Relaxed surfaces of ScNbNi2Sn2 (I-42d)

Miller indices refer to the conventional cell with roughly a = 6.0 Å, c = 12.1 Å. A slab's termination, or an adsorbate's site, needn't be the most stable one. Unless it was free, the lattice is the bulk crystal's, which may come from another functional.

A (001) slab (4 Nb, 8 Ni, 4 Sc and 8 Sn atoms), relaxed in r2SCAN:
24
Lattice="6.0188 0 0 0 6.0188 0 0 0 26.9617" pbc="T T F"
Ni 1.695 1.359 7.698
Sn 5.937 5.963 8.822
Sn 3.07 3.098 8.889
Sc 0.021 2.992 8.975
Nb 3.006 0.022 9.081
Ni 4.534 1.423 10.49
Ni 1.476 4.634 10.486
Sc 3.006 3.018 11.936
Nb 0.003 0.017 11.963
Sn 3.01 0.011 12.04
Sn 6.016 3.027 11.952
Ni 1.409 1.521 13.483
Ni 4.61 4.53 13.479
Sn 3.009 3.02 14.922
Sn 0.003 0.017 15.01
Sc 3.013 0.008 15.026
Nb 6.016 3.026 14.998
Ni 4.543 1.625 16.476
Ni 1.485 4.432 16.472
Nb 3.013 3.032 17.881
Sc 5.997 6.001 17.987
Sn 2.949 0.089 18.072
Sn 0.082 2.954 18.14
Ni 4.324 4.368 19.264

A (001) slab (4 Nb, 8 Ni, 4 Sc and 8 Sn atoms), relaxed in r2SCAN with the first 12 atoms held:
24
Lattice="6.0188 0 0 0 6.0188 0 0 0 25.4867" pbc="T T F"
Sn 0 0 10.531
Sc 3.009 0 10.498
Nb 0 3.009 10.498
Sn 3.009 3.009 10.465
Ni 4.514 1.61 12.006
Ni 1.505 4.409 12.006
Sc 0 0 13.514
Sn 3.009 0 13.481
Sn 0 3.009 13.546
Nb 3.009 3.009 13.514
Ni 1.61 1.505 15.021
Ni 4.409 4.514 15.021
Sn 3.009 0 7.424
Sn 0 3.009 7.377
Sc 3.009 3.009 7.46
Nb 0 0 7.604
Ni 1.401 1.508 9.006
Ni 4.618 4.51 9.006
Nb 3.009 0 16.427
Sc 0 3.009 16.544
Sn 0 0 16.568
Sn 3.009 3.009 16.648
Ni 4.331 1.281 17.894
Ni 1.688 4.738 17.894

A (112) slab (6 Nb, 12 Ni, 6 Sc and 12 Sn atoms), relaxed in r2SCAN with the first 12 atoms held:
36
Lattice="7.3813 0 0 0 8.5118 0 0 0 23.612" pbc="T T F"
Sn 7.364 4.256 10.927
Sn 3.674 6.384 10.927
Sn 0.037 0 10.965
Sn 3.727 2.128 10.965
Ni 1.285 2.202 11.755
Ni 4.975 8.437 11.755
Ni 4.889 4.33 11.876
Ni 1.199 6.309 11.876
Sc 2.474 0 12.685
Sc 6.164 2.128 12.685
Nb 2.474 4.256 12.685
Nb 6.164 6.384 12.685
Sn 2.505 4.246 7.635
Sn 6.196 6.394 7.635
Sn 2.427 0.002 7.672
Sn 6.118 2.126 7.672
Ni 0.051 4.197 8.305
Ni 3.741 6.443 8.305
Ni 7.351 0.06 8.391
Ni 3.66 2.068 8.391
Nb 1.238 2.153 9.176
Sc 4.931 4.281 9.2
Sc 1.24 6.358 9.2
Nb 4.928 8.487 9.176
Sn 1.214 2.146 14.399
Sn 4.905 8.494 14.399
Sn 4.98 4.28 14.459
Sn 1.29 6.36 14.459
Ni 2.534 4.174 15.265
Ni 6.225 6.465 15.265
Ni 2.435 0.078 15.398
Ni 6.126 2.05 15.398
Nb 0.014 0.003 15.965
Nb 3.705 2.125 15.965
Sc 0.039 4.251 16.172
Sc 3.729 6.388 16.172

A (100) slab (8 Nb, 16 Ni, 8 Sc and 16 Sn atoms), relaxed in r2SCAN:
48
Lattice="6.0188 0 0 0 12.0617 0 0 0 26.9375" pbc="T T F"
Ni 1.778 10.359 7.641
Ni 4.422 7.537 7.74
Sc 0.042 0.048 8.934
Sn 3.087 0.065 8.877
Sc 3.041 3.016 8.911
Sn 0.032 3.069 8.901
Sn 2.889 5.95 8.877
Sn 0.002 9.072 8.861
Nb 5.957 6.034 9.077
Nb 3.022 9.019 9.098
Ni 1.462 7.527 10.411
Ni 1.519 1.52 10.525
Ni 4.584 4.526 10.485
Ni 4.45 10.587 10.471
Nb 3.018 0.011 11.937
Sn 3.004 3.05 11.949
Sn 0.02 12.047 11.947
Nb 0.003 3.017 11.95
Sc 2.997 6.036 11.96
Sn 5.995 6.059 12.008
Sn 3.021 9.028 12.005
Sc 0.003 9.056 11.95
Ni 4.519 1.513 13.341
Ni 1.402 4.531 13.468
Ni 1.608 10.561 13.469
Ni 4.509 7.544 13.597
Sn 3.033 0.028 14.93
Sn 6.007 2.997 14.933
Sc 0.012 0.005 14.977
Sc 3.007 3.025 14.987
Sn 2.989 6.016 14.991
Nb 6.01 6.042 15.001
Nb 3.006 9.048 14.987
Sn 0.006 9.081 14.988
Ni 1.49 7.55 16.412
Ni 1.547 1.496 16.527
Ni 4.578 4.556 16.466
Ni 4.444 10.557 16.452
Nb 6.006 2.988 17.839
Nb 3.071 0.003 17.861
Sc 2.968 6.079 18.003
Sc 5.987 9.047 18.026
Sn 2.977 9.1 18.037
Sn 3.008 3.042 18.076
Sn 5.941 6.096 18.061
Sn 0.121 11.981 18.061
Ni 4.607 1.506 19.198
Ni 1.231 4.328 19.296

A (110) slab (6 Nb, 12 Ni, 6 Sc and 12 Sn atoms), relaxed in r2SCAN:
36
Lattice="7.3813 0 0 -2.4736 6.9545 0 0 0 25.6886" pbc="T T F"
Sn -0.116 5.248 7.326
Sn 4.987 1.721 7.476
Sc 2.38 3.488 7.531
Ni 2.491 6.104 7.622
Ni -0.038 2.568 7.736
Nb -2.466 6.948 7.686
Nb -1.204 3.503 9.648
Ni -1.298 6.053 9.587
Sc 1.224 6.914 9.59
Sn 1.293 1.734 9.684
Ni 3.725 2.666 9.677
Sn 3.667 5.195 9.688
Ni 0.047 2.672 11.717
Sc -0.004 0.01 11.795
Sn 4.941 1.719 11.752
Nb 2.457 3.478 11.785
Sn -0.029 5.243 11.779
Ni 2.414 6.021 11.862
Ni 3.65 2.544 13.826
Nb 3.694 0 13.904
Sn 1.207 1.766 13.91
Sc -1.24 3.488 13.893
Sn 3.704 5.196 13.937
Ni -1.19 6.149 13.972
Nb 0.032 0.026 16.04
Sn 4.904 1.718 16.001
Sn 0.056 5.211 16.005
Ni 2.488 6.143 16.011
Ni -0.061 2.575 16.102
Sc 2.461 3.437 16.099
Nb -1.229 3.471 18.002
Ni -1.275 6.045 17.952
Ni 3.727 2.626 18.067
Sc 3.617 0.01 18.157
Sn 3.75 5.198 18.213
Sn 1.121 1.77 18.362

A (101) slab (8 Nb, 16 Ni, 8 Sc and 16 Sn atoms), relaxed in r2SCAN:
48
Lattice="6.0188 0 0 0 13.48 0 0 0 25.671" pbc="T T F"
Ni 4.264 11.519 7.673
Sn 0.151 2.743 8.146
Sn 2.979 9.345 8.052
Sc 3.118 2.675 8.167
Sc 5.966 9.453 8.179
Ni 1.573 0.68 8.961
Ni 4.499 7.386 8.97
Sn 2.984 5.394 9.352
Sn 0.016 12.203 9.367
Nb 5.989 5.365 9.54
Nb 2.99 12.124 9.557
Ni 1.559 10.105 10.121
Ni 4.61 3.375 10.153
Nb 0.019 1.348 10.825
Sn 0.006 8.112 10.835
Nb 2.994 8.095 10.804
Sn 3.049 1.389 10.862
Ni 1.49 6.103 11.39
Ni 4.522 12.852 11.406
Sc 6.007 10.812 12.133
Sc 3.008 4.072 12.152
Sn 6.017 4.068 12.195
Sn 2.999 10.803 12.18
Ni 1.416 2.036 12.842
Ni 4.426 8.768 12.829
Sn 6.008 0.001 13.491
Sn 3.007 6.735 13.476
Sc 6.017 6.731 13.519
Sc 2.997 13.471 13.538
Ni 4.499 4.701 14.281
Ni 1.513 11.431 14.265
Sn 3.016 2.691 14.836
Sn 0.04 9.415 14.809
Nb 3.028 9.456 14.846
Nb 6.003 2.709 14.867
Ni 4.568 0.698 15.55
Ni 1.601 7.428 15.518
Nb 2.98 5.438 16.131
Nb 6 12.16 16.114
Sn 5.993 5.409 16.319
Sn 3.025 12.08 16.304
Ni 1.49 3.418 16.701
Ni 4.582 10.124 16.71
Sc 2.957 1.35 17.492
Sc 0.109 8.129 17.504
Sn 3.161 8.06 17.525
Sn 5.989 1.459 17.619
Ni 1.254 12.765 17.998

A (102) slab (10 Nb, 20 Ni, 10 Sc and 20 Sn atoms), relaxed in r2SCAN:
60
Lattice="6.0188 0 0 0 17.0407 0 0 0 23.5694" pbc="T T F"
Sn 2.892 4.345 7.335
Sn 2.922 8.489 7.336
Sc 0.021 0.024 7.514
Sn 3.097 0.051 7.494
Sc 0.047 12.695 7.482
Sn 3.131 12.681 7.494
Ni 4.541 2.263 7.617
Ni 4.6 6.415 7.647
Nb 5.982 4.319 7.714
Nb 6.005 8.515 7.688
Ni 4.515 10.519 7.722
Ni 4.422 14.889 7.663
Sc 3.044 2.204 9.598
Sc 3.025 6.394 9.63
Ni 1.473 8.578 9.608
Ni 1.588 12.756 9.597
Sn 0.037 14.871 9.593
Nb 3.008 14.907 9.605
Sn 0.041 2.099 9.658
Ni 1.368 4.292 9.694
Nb 2.996 10.608 9.663
Sn 0.003 10.683 9.706
Ni 1.493 16.985 9.663
Sn 6.015 6.435 9.751
Ni 4.518 14.994 11.668
Nb 6.001 17.039 11.746
Sn 2.995 0.034 11.759
Ni 4.621 2.139 11.785
Sn 2.995 4.244 11.811
Nb 6.001 4.279 11.823
Sn 2.997 8.497 11.799
Sc 5.999 8.535 11.813
Ni 4.409 10.659 11.785
Sn 2.997 12.821 11.771
Sc 5.999 12.783 11.757
Ni 4.518 6.323 11.902
Sn 6.015 14.883 13.819
Sn 0.041 2.178 13.912
Ni 1.493 4.333 13.906
Sn 0.003 10.635 13.863
Nb 2.996 10.71 13.907
Sc 3.025 14.924 13.939
Ni 1.368 17.026 13.875
Sc 3.044 2.074 13.971
Sn 0.037 6.447 13.976
Nb 3.008 6.411 13.965
Ni 1.588 8.562 13.972
Ni 1.473 12.74 13.961
Ni 4.515 10.799 15.847
Ni 4.422 6.429 15.906
Nb 6.005 12.803 15.882
Ni 4.6 14.903 15.923
Nb 5.982 16.999 15.855
Ni 4.541 2.014 15.952
Sn 3.097 4.226 16.075
Sc 0.021 4.253 16.056
Sc 0.047 8.623 16.087
Sn 3.131 8.637 16.075
Sn 2.922 12.829 16.234
Sn 2.892 16.973 16.234

A (103) slab (16 Nb, 32 Ni, 16 Sc and 32 Sn atoms), relaxed in r2SCAN:
96
Lattice="6.0188 0 0 0 21.7144 0 0 0 28.273" pbc="T T F"
Ni 1.522 7.434 7.533
Sn 5.816 9.361 7.638
Sn 2.837 20.177 7.723
Nb 2.954 9.21 8.097
Nb 5.967 19.988 8.139
Ni 4.538 0.25 8.51
Ni 1.484 11.169 8.492
Sc 0.059 2.421 8.668
Sn 3.135 2.407 8.68
Sn 0.092 13.313 8.674
Sc 3.034 13.316 8.666
Ni 4.437 4.521 9.247
Ni 1.405 15.418 9.261
Sn 3.029 6.634 9.46
Sc 0.016 6.797 9.51
Sn 0.007 17.532 9.493
Sc 3.05 17.657 9.494
Ni 4.485 8.876 9.934
Ni 1.49 19.731 9.968
Nb 6.001 10.849 10.392
Nb 3.013 21.705 10.431
Sn 0.018 0.051 10.498
Sn 3.007 10.933 10.479
Ni 1.606 2.09 10.773
Ni 4.598 12.966 10.767
Sn 0.053 4.166 11.147
Nb 3.029 4.194 11.183
Sn 3.048 15.043 11.153
Nb 0.01 15.066 11.193
Ni 1.509 6.207 11.641
Ni 4.513 17.07 11.659
Sn 0.001 8.356 12.033
Sc 2.998 8.358 12.024
Sn 3.015 19.206 12.051
Sc 6.014 19.214 12.069
Ni 1.403 10.464 12.497
Ni 4.423 21.315 12.517
Sc 0.014 1.709 12.915
Sn 3.022 1.712 12.904
Sn 0 12.571 12.891
Sc 3.011 12.576 12.912
Ni 4.54 3.868 13.224
Ni 1.52 14.73 13.232
Nb 0.006 5.867 13.685
Sn 3.019 5.886 13.713
Sn 0.002 16.744 13.741
Nb 3.01 16.723 13.704
Ni 4.612 7.962 14.124
Ni 1.602 18.818 14.149
Sn 3.011 10.035 14.532
Nb 0.001 10.057 14.569
Sn 0.01 20.894 14.56
Nb 3.015 20.913 14.588
Ni 1.531 1.197 15.049
Ni 4.529 12.049 15.041
Sn 0.012 3.353 15.369
Sc 3.023 3.357 15.358
Sc 0.001 14.203 15.361
Sn 3.009 14.209 15.382
Ni 1.414 5.464 15.756
Ni 4.412 16.315 15.776
Sn 0.005 7.574 16.222
Sc 3.005 7.565 16.204
Sn 3.011 18.423 16.24
Sc 6.008 18.422 16.249
Ni 1.504 9.709 16.614
Ni 4.518 20.573 16.632
Nb 0.02 0.871 17.09
Sn 3.062 0.899 17.126
Sn 0.038 11.736 17.12
Nb 3.02 11.714 17.08
Ni 4.615 2.975 17.5
Ni 1.589 13.814 17.506
Sn 3.028 5.014 17.775
Nb 0.003 5.074 17.842
Sn 6.017 15.846 17.794
Nb 2.992 15.93 17.881
Ni 4.5 7.048 18.304
Ni 1.475 17.904 18.339
Sc 0.04 9.123 18.779
Sn 3.017 9.248 18.78
Sc 3.026 19.983 18.763
Sn 0.019 20.145 18.813
Ni 1.428 0.544 19.026
Ni 4.414 11.362 19.012
Sc 3.068 2.644 19.605
Sn 0.126 2.659 19.593
Sc 0.025 13.463 19.607
Sn 3.102 13.467 19.599
Ni 1.529 4.816 19.763
Ni 4.494 15.611 19.781
Nb 2.958 6.791 20.134
Nb 5.963 17.57 20.176
Sn 5.847 6.602 20.55
Sn 2.807 17.419 20.635
Ni 4.531 19.346 20.74

A (111) slab (12 Nb, 24 Ni, 12 Sc and 24 Sn atoms), relaxed in r2SCAN with the first 28 atoms held:
72
Lattice="8.5118 0 0 -4.2559 12.7905 0 0 0 26.9511" pbc="T T F"
Sn 4.256 1.397 11.463
Sn 0 1.458 11.485
Sc -2.128 7.823 11.474
Nb 2.128 7.823 11.474
Ni 6.309 2.874 11.906
Ni 2.202 2.825 12.046
Sc 0 4.271 12.478
Nb 4.256 4.271 12.478
Sn -2.128 10.635 12.467
Sn 2.128 10.697 12.489
Ni 4.33 12.113 12.909
Ni -0.074 12.063 13.05
Nb 2.128 0.719 13.481
Sc 6.384 0.719 13.481
Sn 0 7.084 13.47
Sn 4.256 7.146 13.492
Ni 2.054 8.561 13.912
Ni -2.054 8.512 14.053
Sn 6.384 3.532 14.473
Sn 2.128 3.594 14.495
Nb 0 9.958 14.484
Sc 4.256 9.958 14.484
Ni 4.33 5.01 14.916
Ni -0.074 4.96 15.056
Sn 4.256 0.042 15.499
Nb -2.128 6.407 15.488
Sc 2.128 6.407 15.488
Sn 4.256 12.771 15.477
Sn -0.022 2.962 7.607
Sn 4.294 3.04 7.617
Ni 2.087 4.305 8.038
Ni 6.45 4.305 8.155
Sc 4.309 5.826 8.476
Nb -0.001 5.715 8.636
Sn -2.138 12.208 8.642
Sn 2.127 12.133 8.68
Ni 4.313 0.792 8.925
Ni -0.061 0.741 9.013
Sn 0.001 8.52 9.319
Sc 2.134 2.197 9.442
Nb 6.37 2.165 9.443
Sn 4.245 8.595 9.498
Ni -2.189 9.994 9.925
Ni 2.174 9.922 10.03
Nb 4.269 11.357 10.444
Sn 2.164 4.974 10.498
Sn 6.357 5.024 10.528
Sc -0.024 11.291 10.45
Ni 0.074 6.405 10.926
Ni 4.189 6.391 11.03
Ni 2.057 1.429 15.956
Ni 6.452 1.398 16.05
Nb -0.032 2.861 16.478
Sc 4.286 2.854 16.519
Sn 2.115 9.248 16.478
Sn -2.104 9.321 16.51
Ni 0.086 10.72 16.947
Ni 4.181 10.674 17.109
Nb 2.138 12.118 17.414
Sn 4.277 5.718 17.454
Sn -0.028 5.814 17.488
Sc -2.122 12.092 17.569
Ni -2.21 7.192 17.936
Ni 2.2 7.131 18.08
Nb 4.243 8.529 18.311
Sn 2.103 2.22 18.529
Sc 0.014 8.618 18.506
Sn 6.419 2.027 18.625
Ni 0.034 3.662 18.792
Ni 4.223 3.64 18.916
Nb 2.12 4.978 19.25
Sc 6.397 4.95 19.403

A (213) slab (10 Nb, 20 Ni, 10 Sc and 20 Sn atoms), relaxed in r2SCAN with the first 24 atoms held:
60
Lattice="7.3813 0 0 2.4539 13.2328 0 0 0 26.6245" pbc="T T F"
Ni 4.889 10.776 11.145
Sc 6.164 8.438 11.346
Sn 4.964 1.817 11.364
Ni 8.58 12.685 11.665
Sn 1.273 3.87 11.923
Nb 2.474 10.492 11.905
Ni 2.521 1.538 12.107
Sn 4.911 5.933 12.446
Nb 6.164 12.545 12.464
Ni 6.212 3.735 12.705
Sc 7.401 1.365 13.024
Sn 8.601 7.986 13.005
Ni 2.436 5.756 13.381
Sc 3.71 3.418 13.583
Sn 4.964 10.03 13.601
Ni 6.126 7.665 13.901
Nb 7.401 5.471 14.142
Sn 8.655 12.083 14.16
Ni 2.521 9.75 14.343
Sn 2.457 0.913 14.683
Nb 3.71 7.525 14.701
Ni 6.212 11.947 14.942
Sn 6.147 2.966 15.242
Sc 7.401 9.578 15.26
Sn 3.74 0.619 7.501
Sn 7.33 2.633 8.191
Ni 1.364 0.545 8.341
Sc 5.033 11.357 8.666
Sn 3.664 4.683 8.751
Ni 4.894 2.476 8.898
Sc 6.134 0.094 9.084
Sn 7.444 6.768 9.291
Ni 1.204 4.45 9.419
Nb 2.464 2.205 9.659
Sn 3.718 8.865 9.672
Ni 4.994 6.531 9.901
Nb 6.163 4.336 10.205
Sn 7.389 10.912 10.236
Ni 8.685 8.713 10.504
Sc 2.51 6.427 10.785
Sn 3.654 12.978 10.804
Ni 7.386 0.75 15.6
Sc 3.674 11.63 15.824
Sn 2.537 4.999 15.878
Ni 3.694 2.608 16.209
Nb 4.97 0.443 16.326
Sn 6.217 7.012 16.4
Ni 7.463 4.715 16.597
Nb 1.258 2.499 16.837
Sn 2.444 9.048 16.888
Ni 3.779 6.898 17.203
Sc 4.987 4.495 17.531
Sn 6.056 11.288 17.543
Ni 7.35 8.957 17.849
Sc 1.268 6.581 18.072
Sn 0.256 0.187 18.217
Ni 3.63 10.813 18.26
Nb 4.963 8.706 18.382
Ni 7.551 13.091 18.649
Nb 8.637 10.898 18.712

A (105) slab (20 Nb, 40 Ni, 20 Sc and 40 Sn atoms), relaxed in r2SCAN:
120
Lattice="6.0188 0 0 0 32.421 0 0 0 26.0959" pbc="T T F"
Sn 5.9 3.509 7.625
Sn 2.832 19.729 7.638
Ni 4.297 7.981 7.65
Nb 2.972 3.294 7.948
Nb 5.923 19.514 7.967
Sn 2.996 10.109 8.191
Ni 1.289 14.751 8.217
Ni 4.328 30.946 8.231
Sc 5.994 9.981 8.328
Sn 0.075 26.201 8.287
Sc 3.041 26.186 8.356
Sn 2.916 0.566 8.691
Ni 1.7 5.274 8.652
Sn 5.894 16.788 8.688
Ni 4.639 21.512 8.679
Sc 5.971 0.626 8.842
Sc 2.933 16.858 8.833
Ni 4.613 12.058 9.174
Ni 1.632 28.247 9.207
Sn 0.061 7.172 9.303
Sn 3.018 23.435 9.312
Nb 3.026 7.298 9.493
Nb 0.008 23.546 9.492
Ni 4.393 2.519 9.727
Ni 1.34 18.74 9.732
Sn 3.031 13.975 9.858
Sn 0.045 30.167 9.876
Nb 6.011 14.036 10.035
Nb 3.028 30.229 10.05
Ni 1.506 9.138 10.274
Ni 4.532 25.332 10.337
Sc 0.057 4.465 10.502
Sc 3.027 20.696 10.506
Sn 3.066 4.522 10.633
Sn 0.021 20.756 10.631
Ni 4.579 15.986 10.785
Ni 1.598 32.185 10.788
Sn 0.096 11.18 11.048
Sc 3.098 11.2 11.009
Sc 0.1 27.411 11.053
Sn 3.116 27.378 11.087
Ni 4.561 6.539 11.35
Ni 1.519 22.76 11.356
Sn 0.005 1.68 11.626
Nb 3.007 1.682 11.648
Sn 2.98 17.9 11.624
Nb 5.983 17.9 11.649
Ni 1.433 13.173 11.91
Ni 4.453 29.374 11.936
Nb 0.023 8.387 12.194
Nb 3.03 24.599 12.235
Sn 3.037 8.434 12.251
Sn 0.029 24.642 12.288
Ni 1.521 3.554 12.525
Ni 4.501 19.77 12.524
Sc 3.011 15.093 12.704
Sc 0.024 31.297 12.712
Sn 6.016 15.141 12.794
Sn 3.031 31.351 12.804
Ni 4.67 10.363 13.03
Ni 1.661 26.568 13.066
Sn 0.022 5.58 13.292
Sn 3.007 21.79 13.302
Sc 3.033 5.634 13.384
Sc 0.002 21.837 13.392
Ni 4.53 0.956 13.571
Ni 1.492 17.161 13.572
Sn 3.038 12.289 13.807
Sn 0.028 28.496 13.845
Nb 0.02 12.332 13.861
Nb 3.033 28.544 13.902
Ni 1.444 7.557 14.16
Ni 4.443 23.757 14.186
Nb 6.016 2.828 14.448
Nb 2.974 19.031 14.446
Sn 3.014 2.83 14.469
Sn 5.989 19.031 14.472
Ni 4.529 14.171 14.74
Ni 1.552 30.392 14.746
Sc 3.109 9.52 15.043
Sn 0.106 9.553 15.009
Sn 3.105 25.75 15.047
Sc 0.089 25.731 15.086
Ni 4.607 4.746 15.308
Ni 1.57 20.945 15.311
Sn 3.03 16.175 15.465
Sn 0.057 32.409 15.463
Sc 3.066 0.045 15.594
Sc 0.018 16.235 15.59
Ni 1.522 11.599 15.759
Ni 4.515 27.793 15.822
Nb 0.018 6.702 16.045
Nb 3.001 22.895 16.061
Sn 3.054 6.764 16.22
Sn 0.021 22.955 16.238
Ni 1.383 1.991 16.369
Ni 4.349 18.191 16.363
Nb 3.017 13.385 16.604
Nb 0.017 29.633 16.603
Sn 0.008 13.496 16.784
Sn 3.071 29.758 16.793
Ni 4.642 8.684 16.889
Ni 1.604 24.873 16.922
Sc 2.961 3.884 17.254
Sc 5.942 20.073 17.263
Sn 5.925 3.943 17.405
Ni 1.629 15.419 17.416
Sn 2.885 20.143 17.408
Ni 4.709 31.656 17.444
Sc 0.031 10.745 17.74
Sn 3.085 10.729 17.809
Sc 2.985 26.95 17.768
Ni 1.319 5.984 17.865
Ni 4.299 22.18 17.879
Sn 6.005 26.821 17.905
Nb 5.982 1.216 18.147
Nb 2.913 17.417 18.129
Ni 1.288 28.95 18.446
Sn 2.89 1.001 18.471
Sn 5.841 17.202 18.457

A (114) slab (10 Nb, 20 Ni, 10 Sc and 20 Sn atoms), relaxed in r2SCAN with the first 18 atoms held:
60
Lattice="8.5118 0 0 4.2559 10.4318 0 0 0 27.2719" pbc="T T F"
Nb 2.128 3.494 12.398
Sc 6.384 3.494 12.398
Ni 10.714 6.041 12.441
Ni 6.309 6.162 12.355
Sn 6.384 8.728 12.424
Sn 10.64 8.691 12.371
Sn 8.512 1.738 13.601
Nb 4.256 6.973 13.628
Sc 8.512 6.973 13.628
Ni 8.586 9.642 13.585
Sn 4.256 1.776 13.654
Ni 4.181 9.52 13.671
Ni 2.054 2.69 14.815
Sn 6.384 5.218 14.831
Sc 2.128 0.021 14.858
Nb 6.384 0.021 14.858
Ni 6.458 2.568 14.901
Sn 10.64 5.256 14.885
Sn 6.41 5.01 7.698
Sn 2.084 5.082 7.678
Sc 4.197 3.333 8.635
Ni 4.295 6.02 8.689
Nb 8.565 3.447 8.789
Ni 8.459 5.96 8.818
Sn 4.273 8.617 8.889
Sn 8.496 8.557 8.877
Sn 2.103 1.681 9.874
Sn 6.41 1.78 9.903
Nb 6.358 6.946 9.933
Sc 10.66 6.948 9.936
Ni 10.574 9.604 9.908
Ni 6.442 9.489 9.98
Nb 4.267 0.05 11.136
Sn 4.253 5.163 11.128
Sc 8.494 0.056 11.164
Ni 4.179 2.563 11.178
Ni 8.597 2.701 11.164
Sn 8.511 5.254 11.231
Ni 4.313 6.167 16.05
Sc 4.252 3.495 16.105
Nb 8.511 3.52 16.074
Ni 8.449 6.051 16.143
Sn 4.241 8.736 16.127
Sn 8.522 8.682 16.051
Sn 2.103 1.688 17.264
Sn 6.413 1.752 17.32
Nb 6.384 6.99 17.262
Ni 10.559 9.65 17.296
Sc 10.636 7.013 17.393
Ni 6.462 9.489 17.426
Nb 4.266 0.029 18.389
Ni 8.571 2.664 18.491
Ni 4.204 2.493 18.608
Sn 4.273 5.238 18.574
Sn 8.485 5.286 18.648
Sc 4.244 10.403 18.583
Nb 2.125 3.463 19.505
Ni 6.351 6.242 19.519
Sc 6.384 3.433 19.663
Ni 10.664 5.796 19.759

A (211) slab (8 Nb, 16 Ni, 8 Sc and 16 Sn atoms), relaxed in r2SCAN with the first 19 atoms held:
48
Lattice="7.3813 0 0 0.0197 11.2665 0 0 0 25.041" pbc="T T F"
Ni 1.189 0.029 10.78
Sn 6.128 0.789 11.009
Sc 2.474 6.439 11.016
Ni 7.353 7.329 11.299
Nb 1.237 2.416 11.673
Sn 4.911 8.032 11.666
Ni 6.202 3.193 11.91
Sn 3.727 4.043 12.337
Nb 0.02 9.659 12.33
Ni 4.985 10.379 12.704
Sn 2.49 0.02 12.994
Sc 6.164 5.635 12.987
Ni 3.663 6.469 13.407
Sc 4.927 1.612 13.643
Sn 1.22 7.228 13.636
Ni 2.426 2.501 13.926
Sn 7.364 3.204 14.293
Nb 3.71 8.855 14.3
Ni 1.294 9.632 14.537
Ni 7.265 8.603 7.579
Sn 5.014 9.671 7.767
Sc 1.191 4.025 7.863
Ni 6.085 4.819 8.278
Sn 3.664 5.601 8.303
Sc 0.029 0.043 8.431
Ni 4.947 0.846 8.755
Sn 2.46 1.604 8.905
Nb 6.083 7.181 9.091
Ni 3.784 8.021 9.314
Nb 4.897 3.22 9.744
Sn 1.297 8.835 9.667
Ni 2.472 3.922 10.076
Sc 3.691 10.49 10.318
Sn 0.046 4.846 10.411
Nb 2.49 4.848 14.948
Sn 6.268 10.488 14.931
Ni 0.054 5.571 15.348
Sc 1.252 0.822 15.73
Sn 4.919 6.534 15.726
Ni 6.099 1.638 16.006
Sn 3.624 2.417 16.315
Sc 0.072 8.034 16.297
Ni 4.935 9.01 16.424
Nb 6.094 4.022 16.696
Sn 2.52 9.68 16.953
Ni 3.631 4.808 17.076
Nb 4.74 0.066 17.265
Sn 1.175 4.957 17.64
